Relaxed surfaces of MnNi2 (Immm)

Miller indices refer to the conventional cell with roughly a = 2.6 Å, b = 3.5 Å, c = 7.6 Å. A slab's termination, or an adsorbate's site, needn't be the most stable one. Unless it was free, the lattice is the bulk crystal's, which may come from another functional.

A (110) slab with C added as an adsorbate (1 C, 20 Mn and 40 Ni atoms, net moment 0.5 μB), relaxed in r2SCAN with the first 36 atoms held:
61
Lattice="7.5123 0 0 -0.1487 8.7933 0 0 0 22.5944" pbc="T T F"
Mn 0.024 0.01 5.729
Mn -0.05 4.407 5.729
Mn 3.724 2.176 5.783
Mn 3.65 6.572 5.783
Ni 5.051 0.022 5.991
Ni 1.254 2.233 6.015
Ni 6.296 2.245 5.99
Ni 2.482 4.39 6.02
Ni 4.976 4.419 5.991
Ni 1.18 6.63 6.015
Ni 6.221 6.641 5.99
Ni 2.408 8.787 6.02
Mn 5.003 2.966 7.948
Mn 4.929 7.362 7.948
Mn 1.303 0.787 7.999
Ni 3.844 0.774 7.981
Ni 6.33 0.783 7.962
Ni 0.024 3.014 7.976
Ni 2.535 3.001 8
Mn 1.229 5.184 7.999
Ni 3.77 5.171 7.981
Ni 6.255 5.18 7.962
Ni -0.05 7.411 7.976
Ni 2.461 7.397 8
Ni 0.109 1.615 10.043
Mn 2.62 1.555 10.033
Ni 5.137 1.583 10.048
Ni 3.844 3.771 10.047
Ni 0.035 6.012 10.043
Mn 2.545 5.951 10.033
Ni 5.063 5.979 10.048
Ni 3.77 8.168 10.047
Ni 1.36 3.738 10.051
Mn 6.361 3.799 10.061
Ni 1.285 8.135 10.051
Mn 6.287 8.196 10.061
Mn 0.256 0.179 12.092
Ni 2.729 0.155 12.121
Ni 5.237 0.169 12.095
Ni 1.41 2.349 12.104
Ni 6.409 2.355 12.111
Mn 0.172 4.559 12.105
Ni 2.65 4.589 12.094
Ni 5.13 4.555 12.12
Ni 1.375 6.735 12.12
Ni 6.389 6.738 12.095
Mn 3.923 6.796 12.145
Mn 3.936 2.373 12.181
Ni 4.095 0.681 14.121
Ni 6.539 0.921 14.062
Ni 0.098 3.121 14.08
Ni 2.467 3.328 14.113
Ni 3.865 5.346 14.084
Ni 6.363 5.302 14.069
Ni 0.15 7.549 14.071
Ni 2.612 7.459 14.101
Mn 1.576 0.992 14.388
Mn 5.151 3.119 14.383
Mn 1.318 5.435 14.445
Mn 5.257 7.454 14.355
C 3.42 2.096 14.861

A (110) slab with O added as an adsorbate (20 Mn, 40 Ni and 1 O atoms, net moment 1.3 μB), relaxed in r2SCAN with the first 36 atoms held:
61
Lattice="7.5123 0 0 -0.1487 8.7933 0 0 0 22.5944" pbc="T T F"
Mn 0.024 0.01 5.729
Mn -0.05 4.407 5.729
Mn 3.724 2.176 5.783
Mn 3.65 6.572 5.783
Ni 5.051 0.022 5.991
Ni 1.254 2.233 6.015
Ni 6.296 2.245 5.99
Ni 2.482 4.39 6.02
Ni 4.976 4.419 5.991
Ni 1.18 6.63 6.015
Ni 6.221 6.641 5.99
Ni 2.408 8.787 6.02
Mn 5.003 2.966 7.948
Mn 4.929 7.362 7.948
Mn 1.303 0.787 7.999
Ni 3.844 0.774 7.981
Ni 6.33 0.783 7.962
Ni 0.024 3.014 7.976
Ni 2.535 3.001 8
Mn 1.229 5.184 7.999
Ni 3.77 5.171 7.981
Ni 6.255 5.18 7.962
Ni -0.05 7.411 7.976
Ni 2.461 7.397 8
Ni 0.109 1.615 10.043
Mn 2.62 1.555 10.033
Ni 5.137 1.583 10.048
Ni 3.844 3.771 10.047
Ni 0.035 6.012 10.043
Mn 2.545 5.951 10.033
Ni 5.063 5.979 10.048
Ni 3.77 8.168 10.047
Ni 1.36 3.738 10.051
Mn 6.361 3.799 10.061
Ni 1.285 8.135 10.051
Mn 6.287 8.196 10.061
Mn 0.238 0.166 12.095
Ni 2.728 0.168 12.149
Ni 5.211 0.182 12.095
Ni 1.453 2.338 12.122
Mn 3.986 2.392 12.141
Ni 6.453 2.357 12.086
Mn 0.17 4.567 12.089
Ni 2.656 4.571 12.125
Ni 5.141 4.591 12.107
Ni 1.369 6.741 12.123
Ni 6.385 6.757 12.112
Mn 3.891 6.789 12.154
Ni 6.493 0.988 14.048
Ni 4.036 0.967 14.088
Ni 0.242 3.12 14.069
Ni 2.708 3.116 14.102
Ni 3.954 5.325 14.093
Ni 6.431 5.346 14.061
Ni 0.131 7.498 14.155
Mn 5.279 3.177 14.314
Mn 1.466 5.298 14.345
Ni 2.697 7.484 14.258
Mn 5.199 7.575 14.254
Mn 1.535 0.993 14.385
O 1.366 8.175 15.309

A (110) slab with O added as an adsorbate (20 Mn, 40 Ni and 1 O atoms, net moment 2.1 μB), relaxed in r2SCAN with the first 36 atoms held:
61
Lattice="7.5123 0 0 -0.1487 8.7933 0 0 0 22.5944" pbc="T T F"
Mn 0.024 0.01 5.729
Mn -0.05 4.407 5.729
Mn 3.724 2.176 5.783
Mn 3.65 6.572 5.783
Ni 5.051 0.022 5.991
Ni 1.254 2.233 6.015
Ni 6.296 2.245 5.99
Ni 2.482 4.39 6.02
Ni 4.976 4.419 5.991
Ni 1.18 6.63 6.015
Ni 6.221 6.641 5.99
Ni 2.408 8.787 6.02
Mn 5.003 2.966 7.948
Mn 4.929 7.362 7.948
Mn 1.303 0.787 7.999
Ni 3.844 0.774 7.981
Ni 6.33 0.783 7.962
Ni 0.024 3.014 7.976
Ni 2.535 3.001 8
Mn 1.229 5.184 7.999
Ni 3.77 5.171 7.981
Ni 6.255 5.18 7.962
Ni -0.05 7.411 7.976
Ni 2.461 7.397 8
Ni 0.109 1.615 10.043
Mn 2.62 1.555 10.033
Ni 5.137 1.583 10.048
Ni 3.844 3.771 10.047
Ni 0.035 6.012 10.043
Mn 2.545 5.951 10.033
Ni 5.063 5.979 10.048
Ni 3.77 8.168 10.047
Ni 1.36 3.738 10.051
Mn 6.361 3.799 10.061
Ni 1.285 8.135 10.051
Mn 6.287 8.196 10.061
Mn 0.238 0.18 12.074
Ni 2.725 0.178 12.144
Ni 5.219 0.18 12.112
Ni 1.448 2.343 12.12
Mn 3.979 2.394 12.143
Ni 6.444 2.357 12.125
Mn 0.172 4.574 12.088
Ni 2.652 4.577 12.126
Ni 5.144 4.588 12.116
Ni 1.365 6.754 12.127
Mn 3.906 6.786 12.143
Ni 6.382 6.758 12.095
Ni 4.011 0.959 14.097
Ni 6.512 0.983 14.138
Ni 2.715 3.125 14.107
Ni 0.242 3.174 14.063
Ni 3.968 5.326 14.102
Ni 6.435 5.355 14.066
Ni 2.659 7.508 14.101
Ni 0.154 7.463 14.151
Mn 5.275 3.174 14.312
Mn 1.488 5.344 14.348
Mn 5.142 7.566 14.292
Mn 1.581 0.984 14.402
O 0.158 0.111 15.266

A (110) slab with O added as an adsorbate (20 Mn, 40 Ni and 1 O atoms, net moment 1.7 μB), relaxed in r2SCAN with the first 36 atoms held:
61
Lattice="7.5123 0 0 -0.1487 8.7933 0 0 0 22.5944" pbc="T T F"
Mn 0.024 0.01 5.729
Mn -0.05 4.407 5.729
Mn 3.724 2.176 5.783
Mn 3.65 6.572 5.783
Ni 5.051 0.022 5.991
Ni 1.254 2.233 6.015
Ni 6.296 2.245 5.99
Ni 2.482 4.39 6.02
Ni 4.976 4.419 5.991
Ni 1.18 6.63 6.015
Ni 6.221 6.641 5.99
Ni 2.408 8.787 6.02
Mn 5.003 2.966 7.948
Mn 4.929 7.362 7.948
Mn 1.303 0.787 7.999
Ni 3.844 0.774 7.981
Ni 6.33 0.783 7.962
Ni 0.024 3.014 7.976
Ni 2.535 3.001 8
Mn 1.229 5.184 7.999
Ni 3.77 5.171 7.981
Ni 6.255 5.18 7.962
Ni -0.05 7.411 7.976
Ni 2.461 7.397 8
Ni 0.109 1.615 10.043
Mn 2.62 1.555 10.033
Ni 5.137 1.583 10.048
Ni 3.844 3.771 10.047
Ni 0.035 6.012 10.043
Mn 2.545 5.951 10.033
Ni 5.063 5.979 10.048
Ni 3.77 8.168 10.047
Ni 1.36 3.738 10.051
Mn 6.361 3.799 10.061
Ni 1.285 8.135 10.051
Mn 6.287 8.196 10.061
Mn 0.252 0.168 12.103
Ni 2.731 0.168 12.104
Ni 5.211 0.19 12.12
Ni 1.44 2.336 12.122
Ni 6.442 2.35 12.085
Mn 0.164 4.561 12.09
Ni 2.651 4.566 12.112
Ni 5.133 4.576 12.109
Ni 1.388 6.729 12.138
Ni 6.374 6.745 12.083
Mn 3.976 2.377 12.159
Mn 3.893 6.793 12.152
Ni 6.509 0.981 14.053
Ni 0.2 3.125 14.072
Ni 2.662 3.157 14.082
Ni 3.93 5.336 14.082
Ni 6.41 5.349 14.067
Ni 0.114 7.507 14.063
Ni 4.046 0.928 14.178
Ni 2.606 7.491 14.191
Mn 5.242 3.175 14.311
Mn 5.228 7.563 14.281
Mn 1.481 0.99 14.423
Mn 1.429 5.339 14.358
O 2.859 0.127 15.329

A (110) slab (20 Mn and 40 Ni atoms), relaxed in r2SCAN with the first 36 atoms held:
60
Lattice="7.5123 0 0 -0.1487 8.7933 0 0 0 22.5944" pbc="T T F"
Mn 0.024 0.01 5.729
Mn -0.05 4.407 5.729
Mn 3.724 2.176 5.783
Mn 3.65 6.572 5.783
Ni 5.051 0.022 5.991
Ni 1.254 2.233 6.015
Ni 6.296 2.245 5.99
Ni 2.482 4.39 6.02
Ni 4.976 4.419 5.991
Ni 1.18 6.63 6.015
Ni 6.221 6.641 5.99
Ni 2.408 8.787 6.02
Mn 5.003 2.966 7.948
Mn 4.929 7.362 7.948
Mn 1.303 0.787 7.999
Ni 3.844 0.774 7.981
Ni 6.33 0.783 7.962
Ni 0.024 3.014 7.976
Ni 2.535 3.001 8
Mn 1.229 5.184 7.999
Ni 3.77 5.171 7.981
Ni 6.255 5.18 7.962
Ni -0.05 7.411 7.976
Ni 2.461 7.397 8
Ni 0.109 1.615 10.043
Mn 2.62 1.555 10.033
Ni 5.137 1.583 10.048
Ni 3.844 3.771 10.047
Ni 0.035 6.012 10.043
Mn 2.545 5.951 10.033
Ni 5.063 5.979 10.048
Ni 3.77 8.168 10.047
Ni 1.36 3.738 10.051
Mn 6.361 3.799 10.061
Ni 1.285 8.135 10.051
Mn 6.287 8.196 10.061
Mn 0.24 0.169 12.096
Ni 2.726 0.172 12.133
Ni 5.211 0.182 12.113
Ni 1.445 2.34 12.118
Mn 3.978 2.387 12.147
Ni 6.447 2.353 12.094
Mn 0.166 4.566 12.096
Ni 2.652 4.57 12.132
Ni 5.138 4.579 12.113
Ni 1.37 6.736 12.118
Ni 6.372 6.749 12.094
Mn 3.903 6.785 12.147
Ni 4.006 0.936 14.104
Ni 6.499 0.964 14.074
Ni 0.215 3.12 14.079
Ni 2.687 3.109 14.105
Ni 3.932 5.333 14.104
Ni 6.425 5.36 14.074
Ni 0.141 7.516 14.08
Ni 2.611 7.505 14.105
Mn 5.258 3.178 14.312
Mn 5.183 7.575 14.312
Mn 1.52 0.947 14.367
Mn 1.446 5.344 14.368
